Relaxed structures from a DFT study of an N vacancy near the interface of Si3N4 on Si(001)

They can include metastable forms and reference structures, such as a clean host or a free molecule. Learned potentials proposed many of the starting structures, and made any amorphous part.

A periodic cell (H18N71Si163, charge +1), relaxed in r2SCAN:
252
Lattice="11.5491 0 0 0 11.5491 0 0.5542 0.4135 28.1478" pbc="T T T"
N 11.379 5.04 0.075
H 0.086 5.997 0.287
N 6.529 10.721 0.296
N 4.019 3.973 0.477
N 4.104 0.24 0.619
Si 9.814 0.397 0.825
Si 9.731 8.53 0.878
Si 9.904 4.556 0.974
Si 2.46 3.489 1.149
Si 5.617 3.871 1.211
Si 2.849 7.753 1.294
Si 2.493 11.535 1.269
Si 5.267 7.895 1.491
Si 5.534 11.455 1.553
Si 9.943 2.37 2.208
Si 2.123 5.702 2.325
Si 9.74 6.421 2.325
Si 5.901 5.873 2.501
Si 9.617 10.181 2.481
Si 5.968 1.988 2.59
Si 2.149 9.632 2.577
Si 2.231 1.837 2.711
Si 5.681 9.667 2.983
Si 8.021 2.175 3.728
Si 0.165 6.09 3.667
Si 0.17 2.163 3.794
Si 7.88 6.077 3.767
Si 0.087 9.881 3.771
Si 3.964 5.798 3.869
Si 7.807 9.862 3.958
Si 4.114 1.96 4.063
Si 3.799 9.728 4.25
Si 0.161 4.138 5.091
Si 7.926 4.1 5.111
Si 0.149 7.929 5.146
Si 0.15 0.231 5.191
Si 7.884 0.282 5.228
Si 7.847 7.9 5.248
Si 4.033 3.958 5.297
Si 3.929 7.696 5.336
Si 3.993 0.136 5.491
Si 9.82 4.076 6.515
Si 9.8 0.188 6.603
Si 2.044 4.05 6.551
Si 6.012 4.043 6.552
Si 2 7.843 6.623
Si 5.92 7.844 6.601
Si 9.799 7.868 6.563
Si 2 0.21 6.686
Si 6.001 0.192 6.683
Si 9.807 2.163 7.913
Si 9.802 5.957 7.943
Si 2.028 2.166 7.975
Si 5.971 2.156 7.973
Si 2.036 5.933 7.968
Si 5.961 5.936 7.959
Si 2.058 9.772 7.973
Si 5.964 9.761 7.974
Si 9.799 9.777 7.956
Si 4 2.159 9.285
Si 7.904 2.155 9.312
Si 11.681 2.157 9.346
Si 7.878 5.949 9.316
Si 11.699 5.933 9.346
Si 4 5.956 9.283
Si 7.877 9.742 9.341
Si 4.011 9.776 9.304
Si 11.71 9.75 9.354
Si 4.013 0.189 10.588
Si 7.889 0.188 10.601
Si 11.714 0.181 10.624
Si 3.995 4.069 10.677
Si 7.877 4.065 10.716
Si 11.71 4.06 10.747
Si 4.011 7.845 10.695
Si 7.868 7.82 10.74
Si 11.722 7.82 10.749
Si 5.947 0.222 11.918
Si 2.104 0.204 11.954
Si 5.911 4.079 12.041
Si 9.797 11.671 11.965
Si 2.111 4.075 12.095
Si 9.793 4.065 12.094
Si 2.118 7.827 12.12
Si 5.914 7.824 12.099
Si 9.793 7.78 12.109
Si 5.885 2.122 13.313
Si 9.808 2.054 13.271
Si 2.078 9.852 13.324
Si 5.977 9.867 13.271
Si 2.149 2.098 13.353
Si 9.798 9.755 13.351
Si 2.145 5.924 13.598
Si 5.883 5.905 13.558
Si 9.804 5.911 13.594
Si 7.855 2.011 14.532
Si 11.733 2.013 14.594
Si 4.05 10.013 14.569
Si 7.864 9.733 14.671
Si 11.714 9.767 14.707
Si 4.031 2.182 14.791
Si 7.813 5.833 14.919
Si 11.769 5.911 14.983
Si 4.031 5.916 15.113
Si 7.853 11.708 15.925
Si 4.132 8.21 15.969
Si 11.652 11.71 16.017
Si 4.023 0.268 16.124
Si 7.88 3.73 16.083
Si 11.735 3.779 16.101
Si 7.779 7.858 16.137
Si 11.857 7.963 16.236
Si 4.012 3.793 16.573
H 9.629 9.769 17.135
Si 9.693 0.658 17.28
Si 9.815 3.134 17.281
Si 9.757 8.278 17.287
Si 2.373 8.661 17.395
Si 6.035 11.684 17.393
Si 2.004 11.768 17.394
Si 5.921 8.517 17.461
Si 6.188 3.201 17.651
Si 1.831 3.289 17.734
N 6.079 10.116 18.186
N 2.124 10.229 18.259
N 6.285 1.53 18.468
N 1.644 1.618 18.479
N 2.791 7.412 18.549
N 5.679 7.353 18.731
H 6.404 6.642 18.784
N 9.835 3.968 18.879
H 11.602 7.157 18.913
H 6.819 10.076 18.898
N 6.681 4.309 18.96
N 1.369 4.499 18.956
N 4.052 5.081 19.45
Si 4.206 6.815 19.401
Si 9.941 11.114 19.387
Si 1.378 7.312 19.543
N 11.15 9.855 19.45
Si 9.847 8.666 19.591
Si 8.259 4.029 19.678
Si 11.363 4.211 19.762
Si 1.266 10.129 19.792
Si 0.8 1.334 20.041
N 8.757 10.023 20.093
N 10.687 0.828 20.219
Si 6.445 1.665 20.222
Si 5.407 4.289 20.202
Si 2.504 4.878 20.272
H 10.065 1.617 20.361
N 7.868 2.572 20.614
N 1.662 8.715 20.551
N 5.148 2.694 20.728
N 0.526 2.883 20.66
N 1.775 6.316 20.826
N 1.62 11.518 20.814
H 4.022 10.209 20.903
N 9.305 7.699 20.956
N 8.426 4.989 21.107
H 6.077 8.611 21.126
N 4.193 7.167 21.183
N 10.983 5.018 21.278
N 6.047 0.56 21.546
Si 2.612 7.711 21.525
Si 8.349 9.152 21.548
H 6.565 5.773 21.619
N 5.818 5.094 21.681
Si 9.629 6.1 21.67
N 6.627 9.204 21.747
N 3.13 4.371 21.828
N 4.019 10.397 21.907
Si 11.272 3.433 22.045
Si 8.343 3.524 22.003
Si 4.933 1.794 22.185
Si 4.325 5.705 22.218
Si 2.681 11.476 22.234
Si 5.729 10.572 22.305
N 3.219 1.571 22.394
N 9.816 2.692 22.401
H 11.623 8.72 22.425
Si 2.544 3.106 22.846
H 11.017 11.544 22.789
N 11.349 7.934 23.003
N 2.453 8.081 23.11
N 0.859 3.029 23.22
N 8.993 9.462 23.166
N 9.344 6.363 23.41
N 8.033 3.75 23.723
Si 9.866 8.029 23.791
N 2.117 10.846 23.817
N 10.904 11.475 23.802
N 5.491 2.038 23.86
Si 9.157 2.353 23.938
N 4.262 5.954 23.93
Si 1.141 7.43 23.913
N 8.286 0.856 24.024
N 6.062 10.838 24.032
N 1.399 5.792 24.084
Si 9.268 10.931 24.171
H 4.459 7.936 24.252
Si 2.69 9.256 24.304
N 3.111 3.539 24.393
Si 6.618 0.872 24.487
H 0.628 5.271 24.488
Si 8.426 5.292 24.464
Si 2.861 5.219 24.75
N 4.316 8.832 24.709
Si 12.024 2.754 24.844
Si 0.804 11.536 24.77
N 7.091 6.31 24.855
Si 5.544 5.657 25.027
N 10.329 2.509 25.089
Si 4.491 2.813 25.09
N 1.427 8.447 25.308
Si 5.56 9.785 25.299
N 1.314 1.479 25.532
N 10.135 8.399 25.512
N 5.271 4.159 25.821
N 11.976 4.103 25.895
N 9.123 4.859 26.012
Si 8.884 9.457 26.117
N 11.822 10.726 26.141
N 7.024 8.964 26.202
Si 11.684 9.025 26.243
N 6.565 1.008 26.266
N 3.937 1.746 26.332
Si 10.34 3.722 26.262
Si 6.855 7.154 26.389
N 2.844 5.378 26.494
N 5.288 6.553 26.583
N 4.761 10.563 26.571
Si 2.305 1.734 26.941
H 4.036 10.01 27.009
Si 4.971 0.617 27.056
Si 4.468 5.124 27.089
Si 1.433 4.606 27.155
H 6.926 3.557 27.27
Si 7.824 0.654 27.367
N 7.955 6.749 27.605
N 9.283 1.186 27.706
H 10.315 3.281 27.656
Si 8.581 5.156 27.655
H 8.67 7.445 27.772
Si 12.046 11.049 27.819
N 2.06 3.2 27.929
N 8.933 9.266 27.867
N 7.274 4.123 28.039
H 3.013 8.357 28.015
N 11.691 9.229 28.02
N 2.054 11.882 27.974
Si 7.199 9.453 28.12

A periodic cell (H18N71Si163, net moment 1 μB), relaxed in r2SCAN:
252
Lattice="11.5491 0 0 0 11.5491 0 0.5542 0.4135 28.1478" pbc="T T T"
N 6.841 3.653 0.014
Si 6.615 8.983 0.003
N 11.419 5.054 0.089
H 0.122 6.019 0.269
N 6.492 10.656 0.278
N 4.041 3.975 0.475
N 4.107 0.246 0.608
Si 9.742 0.444 0.821
Si 9.706 8.529 0.897
Si 9.931 4.588 0.967
Si 2.482 3.485 1.145
Si 5.638 3.857 1.23
Si 2.833 7.738 1.314
Si 2.5 11.531 1.253
Si 5.242 7.864 1.517
Si 5.552 11.439 1.513
Si 9.949 2.39 2.211
Si 2.121 5.686 2.34
Si 9.751 6.431 2.343
Si 5.883 5.853 2.521
Si 9.615 10.201 2.485
Si 5.969 1.962 2.59
Si 2.143 9.634 2.577
Si 2.239 1.83 2.707
Si 5.673 9.669 2.974
Si 8.021 2.177 3.727
Si 0.165 6.08 3.683
Si 0.176 2.166 3.791
Si 7.877 6.07 3.768
Si 0.081 9.883 3.771
Si 3.955 5.79 3.889
Si 7.801 9.86 3.953
Si 4.118 1.952 4.062
Si 3.797 9.727 4.249
Si 0.163 4.131 5.103
Si 7.921 4.096 5.115
Si 0.15 7.931 5.148
Si 0.151 0.232 5.19
Si 7.882 0.28 5.226
Si 7.843 7.899 5.245
Si 4.028 3.946 5.306
Si 3.923 7.697 5.341
Si 3.99 0.132 5.493
Si 9.816 4.071 6.519
Si 9.798 0.187 6.601
Si 2.042 4.045 6.563
Si 6.009 4.04 6.557
Si 1.997 7.844 6.629
Si 5.918 7.844 6.602
Si 9.795 7.867 6.56
Si 1.998 0.211 6.689
Si 6 0.192 6.683
Si 9.803 2.159 7.915
Si 9.799 5.956 7.943
Si 2.025 2.162 7.983
Si 5.968 2.154 7.976
Si 2.034 5.933 7.972
Si 5.957 5.936 7.961
Si 2.055 9.774 7.977
Si 5.962 9.761 7.974
Si 9.796 9.776 7.955
Si 3.998 2.158 9.289
Si 7.9 2.153 9.315
Si 7.875 5.949 9.316
Si 11.695 5.932 9.348
Si 3.997 5.957 9.286
Si 7.874 9.743 9.342
Si 4.009 9.777 9.305
Si 11.676 2.155 9.351
Si 11.706 9.749 9.356
Si 4.01 0.189 10.591
Si 7.884 0.187 10.604
Si 11.709 0.179 10.629
Si 3.992 4.069 10.678
Si 7.873 4.065 10.717
Si 11.706 4.059 10.749
Si 4.008 7.846 10.697
Si 7.864 7.82 10.741
Si 11.718 7.819 10.751
Si 5.942 0.223 11.921
Si 2.101 0.205 11.955
Si 5.907 4.08 12.042
Si 9.792 11.671 11.969
Si 2.108 4.075 12.095
Si 9.788 4.066 12.096
Si 2.115 7.827 12.12
Si 5.91 7.825 12.1
Si 9.788 7.78 12.111
Si 5.879 2.123 13.315
Si 9.802 2.055 13.274
Si 2.075 9.853 13.325
Si 5.971 9.868 13.274
Si 2.146 2.1 13.354
Si 9.792 9.755 13.354
Si 2.142 5.923 13.598
Si 5.878 5.906 13.559
Si 9.799 5.911 13.596
Si 7.849 2.014 14.533
Si 11.729 2.016 14.595
Si 4.045 10.013 14.573
Si 7.857 9.733 14.673
Si 11.711 9.769 14.705
Si 4.025 2.185 14.794
Si 7.807 5.834 14.921
Si 11.767 5.91 14.982
Si 4.026 5.916 15.117
Si 7.847 11.711 15.924
Si 4.128 8.21 15.973
Si 11.649 11.712 16.014
Si 4.017 0.27 16.127
Si 7.872 3.732 16.086
Si 11.728 3.78 16.104
Si 7.771 7.858 16.139
Si 11.858 7.963 16.229
Si 4.005 3.793 16.58
H 9.634 9.769 17.11
Si 9.69 0.662 17.274
Si 9.807 3.139 17.284
Si 9.758 8.278 17.271
Si 2.368 8.662 17.398
Si 6.03 11.688 17.395
Si 1.997 11.769 17.397
Si 5.914 8.518 17.467
Si 6.182 3.204 17.657
Si 1.821 3.29 17.74
N 6.076 10.119 18.184
N 2.12 10.23 18.26
N 6.281 1.534 18.467
N 1.633 1.618 18.48
N 2.78 7.412 18.549
N 5.665 7.358 18.738
H 6.394 6.653 18.804
N 9.824 3.972 18.88
H 11.596 7.161 18.905
H 6.818 10.079 18.895
N 6.672 4.313 18.962
N 1.357 4.498 18.958
N 4.04 5.084 19.448
Si 4.192 6.818 19.41
N 11.146 9.857 19.434
Si 9.934 11.112 19.374
Si 1.368 7.315 19.547
Si 9.846 8.662 19.57
Si 8.248 4.033 19.686
Si 11.35 4.213 19.768
Si 1.257 10.13 19.795
Si 0.786 1.334 20.046
N 8.743 10.015 20.049
N 10.672 0.825 20.214
Si 6.436 1.665 20.228
Si 5.394 4.289 20.206
Si 2.493 4.88 20.276
H 10.05 1.609 20.378
N 7.858 2.576 20.617
N 1.65 8.716 20.55
N 5.139 2.693 20.728
N 0.512 2.883 20.661
N 1.76 6.317 20.827
N 1.607 11.518 20.814
N 9.296 7.692 20.921
H 4.011 10.23 20.884
N 8.419 4.994 21.111
H 6.066 8.62 21.07
N 4.17 7.169 21.187
N 10.973 5.023 21.279
N 6.028 0.55 21.531
Si 2.59 7.714 21.539
Si 8.337 9.147 21.511
H 6.558 5.774 21.624
N 5.804 5.101 21.677
Si 9.621 6.113 21.677
N 6.615 9.199 21.704
N 3.119 4.371 21.826
N 4.004 10.39 21.893
Si 8.337 3.53 22.01
Si 11.264 3.44 22.052
Si 4.924 1.785 22.187
Si 4.312 5.707 22.222
Si 2.673 11.472 22.238
Si 5.718 10.556 22.297
N 3.205 1.569 22.384
N 9.81 2.699 22.402
H 11.598 8.761 22.5
H 11.059 11.58 22.741
Si 2.538 3.105 22.85
N 11.314 7.939 23.024
N 2.42 8.082 23.121
N 8.991 9.477 23.098
N 0.852 3.039 23.223
N 9.325 6.385 23.411
N 8.029 3.759 23.723
N 10.917 11.501 23.748
Si 9.826 8.066 23.816
N 2.109 10.847 23.816
N 5.483 2.021 23.853
Si 9.143 2.352 23.939
N 4.251 5.959 23.926
Si 1.108 7.434 23.934
N 8.272 0.859 23.978
N 6.051 10.809 24.013
N 1.387 5.796 24.102
Si 9.274 10.94 24.096
H 4.431 7.929 24.262
Si 2.664 9.255 24.32
N 3.115 3.538 24.388
Si 6.608 0.844 24.488
H 0.626 5.272 24.522
Si 8.417 5.301 24.468
N 4.287 8.827 24.715
Si 12.017 2.755 24.848
Si 2.859 5.218 24.752
N 7.081 6.315 24.842
Si 0.791 11.549 24.758
Si 5.538 5.656 25.022
N 10.32 2.503 25.091
Si 4.499 2.809 25.09
N 1.379 8.47 25.317
Si 5.533 9.783 25.312
N 1.323 1.486 25.523
N 10.062 8.507 25.521
N 5.272 4.16 25.804
N 11.971 4.097 25.908
N 9.132 4.874 26.008
N 11.781 10.765 26.133
N 6.57 0.945 26.241
N 6.982 8.957 26.22
Si 11.62 9.063 26.238
Si 8.812 9.645 26.173
N 3.944 1.752 26.335
Si 10.331 3.72 26.264
Si 6.842 7.157 26.377
N 2.85 5.369 26.493
N 4.699 10.581 26.545
N 5.276 6.548 26.572
Si 2.316 1.733 26.937
Si 5.004 0.62 27.04
H 3.963 10.043 26.984
Si 4.483 5.106 27.079
Si 1.443 4.603 27.159
Si 7.932 11.888 27.188
N 7.904 6.714 27.612
H 10.293 3.264 27.651
Si 8.606 5.165 27.662
N 9.101 1.271 27.848
H 8.598 7.441 27.797
Si 12.001 11.085 27.818
N 2.07 3.2 27.934
N 8.9 9.166 27.933
H 7.656 3.094 27.993
H 2.989 8.331 28.035
N 11.646 9.267 28.016
N 2.031 11.89 27.977

A periodic cell (H18N71Si163, charge -1), relaxed in r2SCAN:
252
Lattice="11.5491 0 0 0 11.5491 0 0.5542 0.4135 28.1478" pbc="T T T"
N 6.878 3.593 0.035
N 11.42 5.102 0.094
Si 6.592 8.955 0.065
H 0.136 6.06 0.286
N 6.47 10.637 0.251
N 4.043 3.991 0.457
N 4.128 0.251 0.602
Si 9.743 0.491 0.843
Si 9.914 4.623 0.925
Si 9.683 8.553 0.875
Si 2.482 3.523 1.14
Si 5.648 3.846 1.207
Si 2.515 11.549 1.238
Si 2.831 7.752 1.329
Si 5.577 11.433 1.5
Si 5.226 7.856 1.564
Si 9.967 2.434 2.201
Si 2.121 5.7 2.349
Si 9.76 6.452 2.329
Si 5.884 5.835 2.522
Si 9.643 10.218 2.479
Si 5.976 1.959 2.582
Si 2.15 9.657 2.576
Si 2.253 1.851 2.693
Si 5.681 9.68 2.986
Si 8.034 2.194 3.712
Si 0.16 6.078 3.681
Si 0.189 2.186 3.783
Si 7.886 6.081 3.756
Si 0.09 9.891 3.77
Si 3.96 5.79 3.893
Si 7.821 9.874 3.943
Si 4.128 1.961 4.055
Si 3.801 9.745 4.252
Si 0.175 4.139 5.107
Si 7.929 4.108 5.105
Si 0.159 7.936 5.141
Si 0.158 0.246 5.18
Si 7.892 0.296 5.213
Si 7.851 7.91 5.233
Si 4.031 3.949 5.308
Si 3.93 7.707 5.334
Si 3.991 0.148 5.494
Si 6.017 4.051 6.549
Si 9.822 4.079 6.513
Si 9.805 0.199 6.592
Si 2.049 4.053 6.566
Si 2.004 7.851 6.623
Si 5.926 7.856 6.592
Si 9.802 7.876 6.552
Si 1.999 0.223 6.686
Si 6.009 0.204 6.672
Si 9.809 2.168 7.91
Si 9.806 5.965 7.935
Si 9.803 9.786 7.946
Si 2.028 2.171 7.983
Si 5.976 2.164 7.967
Si 2.043 5.943 7.969
Si 5.964 5.947 7.951
Si 2.059 9.782 7.969
Si 5.969 9.773 7.965
Si 4.006 2.168 9.278
Si 7.906 2.162 9.308
Si 11.68 2.163 9.347
Si 11.701 5.942 9.342
Si 4.006 5.967 9.278
Si 7.881 5.959 9.308
Si 4.016 9.786 9.296
Si 7.88 9.752 9.334
Si 11.712 9.758 9.35
Si 4.019 0.2 10.58
Si 7.89 0.197 10.596
Si 11.715 0.188 10.624
Si 4 4.077 10.667
Si 7.878 4.074 10.708
Si 11.711 4.069 10.742
Si 7.869 7.828 10.734
Si 11.723 7.828 10.746
Si 4.016 7.854 10.688
Si 2.111 0.216 11.946
Si 5.947 0.235 11.913
Si 5.911 4.088 12.034
Si 9.797 11.682 11.961
Si 2.116 4.081 12.083
Si 9.793 4.075 12.088
Si 2.123 7.834 12.112
Si 5.915 7.832 12.095
Si 9.792 7.787 12.105
Si 2.155 2.11 13.347
Si 5.884 2.134 13.31
Si 9.808 2.065 13.266
Si 9.793 9.765 13.344
Si 2.088 9.863 13.311
Si 5.974 9.878 13.262
Si 2.153 5.925 13.586
Si 5.884 5.91 13.553
Si 9.801 5.916 13.59
Si 7.855 2.03 14.527
Si 11.737 2.025 14.585
Si 4.053 10.024 14.569
Si 7.856 9.745 14.662
Si 11.721 9.777 14.68
Si 4.032 2.2 14.793
Si 7.81 5.833 14.918
Si 11.777 5.905 14.965
Si 4.032 5.916 15.113
Si 7.841 11.725 15.911
Si 4.133 8.211 15.96
Si 11.65 11.715 15.995
Si 4.018 0.285 16.123
Si 7.88 3.734 16.094
Si 11.739 3.782 16.102
Si 7.767 7.866 16.119
Si 0.323 7.964 16.19
Si 4.02 3.796 16.594
H 9.659 9.773 17.051
Si 9.773 8.282 17.21
Si 9.691 0.66 17.252
Si 9.82 3.133 17.285
Si 2.368 8.666 17.376
Si 6.031 11.706 17.395
Si 1.99 11.775 17.386
Si 5.915 8.53 17.453
Si 6.202 3.203 17.683
Si 1.825 3.284 17.746
N 6.073 10.133 18.156
N 2.114 10.232 18.238
N 6.275 1.535 18.485
N 1.616 1.613 18.477
N 2.775 7.407 18.516
N 5.651 7.39 18.725
N 9.851 3.919 18.887
H 11.594 7.158 18.86
H 6.785 10.084 18.896
N 6.722 4.268 18.99
N 1.367 4.473 18.974
H 6.462 6.877 19.053
Si 9.912 11.091 19.345
Si 4.189 6.845 19.402
N 11.135 9.851 19.404
N 4.067 5.111 19.47
Si 1.361 7.312 19.512
Si 9.857 8.627 19.5
Si 8.29 3.951 19.746
Si 11.357 4.185 19.788
Si 1.243 10.132 19.768
Si 0.759 1.327 20.046
N 8.72 9.959 19.961
N 10.643 0.807 20.195
Si 6.473 1.684 20.249
Si 5.452 4.353 20.227
H 10.013 1.591 20.345
Si 2.506 4.892 20.273
N 1.628 8.717 20.514
N 7.929 2.49 20.667
N 0.501 2.858 20.695
N 5.222 2.756 20.791
N 1.741 6.324 20.799
N 9.259 7.616 20.804
N 1.591 11.512 20.798
H 3.973 10.163 20.916
N 8.46 4.894 21.128
N 4.13 7.233 21.164
N 10.981 5.017 21.284
H 5.882 8.437 21.272
Si 8.252 9.02 21.351
N 6.01 0.549 21.52
Si 2.54 7.723 21.524
N 6.526 9.19 21.536
N 5.816 5.307 21.596
Si 9.582 6.071 21.66
N 3.105 4.413 21.823
N 3.988 10.406 21.908
Si 11.263 3.463 22.084
Si 4.92 1.796 22.188
Si 8.34 3.47 22.154
Si 4.316 5.772 22.197
Si 5.708 10.544 22.202
Si 2.659 11.503 22.219
N 3.196 1.601 22.349
H 6.483 4.92 22.274
N 9.829 2.695 22.515
H 11.565 8.853 22.536
H 11.297 11.6 22.631
Si 2.54 3.15 22.838
N 11.28 8.004 23.015
N 8.832 9.333 22.951
N 2.388 8.111 23.105
N 0.874 3.142 23.252
N 9.314 6.403 23.385
N 11.131 0.388 23.574
N 7.635 4.014 23.56
Si 9.818 1.509 23.765
Si 9.774 8.077 23.79
N 2.113 10.878 23.79
N 8.295 0.692 23.876
N 5.444 1.967 23.871
N 4.248 6.007 23.904
Si 1.07 7.481 23.932
N 6.3 10.711 23.991
N 1.366 5.845 24.116
Si 8.18 10.476 24.055
H 4.418 7.968 24.262
Si 2.639 9.29 24.299
N 3.151 3.58 24.36
Si 8.3 5.323 24.378
Si 6.694 0.974 24.507
H 0.61 5.313 24.543
Si 2.854 5.256 24.729
N 4.277 8.885 24.681
Si 0.864 11.678 24.727
Si 0.509 2.799 24.876
N 7.056 6.444 24.856
Si 5.54 5.713 25.004
N 10.383 2.361 25.096
Si 4.512 2.857 25.097
N 1.347 8.538 25.296
Si 5.526 9.77 25.367
N 1.447 1.568 25.513
N 10.016 8.64 25.477
N 5.291 4.21 25.782
N 11.883 4.126 25.923
N 9.044 4.829 25.913
N 11.792 10.872 26.065
N 6.647 0.97 26.235
Si 10.216 3.648 26.162
Si 11.565 9.175 26.176
Si 8.691 9.694 26.165
N 4.003 1.861 26.4
Si 6.795 7.167 26.423
N 6.862 8.956 26.354
N 4.649 10.721 26.429
N 2.824 5.365 26.47
N 5.218 6.577 26.568
H 3.832 10.269 26.819
Si 5.071 0.698 27.038
Si 2.362 1.792 26.963
Si 1.395 4.631 27.145
Si 4.464 5.12 27.058
Si 8.029 11.816 27.185
H 10.124 3.238 27.562
Si 8.592 5.122 27.591
N 7.856 6.653 27.622
Si 11.981 11.161 27.771
N 2.048 3.247 27.946
H 8.512 7.402 27.882
N 9.016 1.31 27.992
H 2.989 8.347 28.05
N 8.838 9.06 27.998
N 11.582 9.362 27.951
N 2.044 11.928 27.965
H 7.749 3.033 28.105
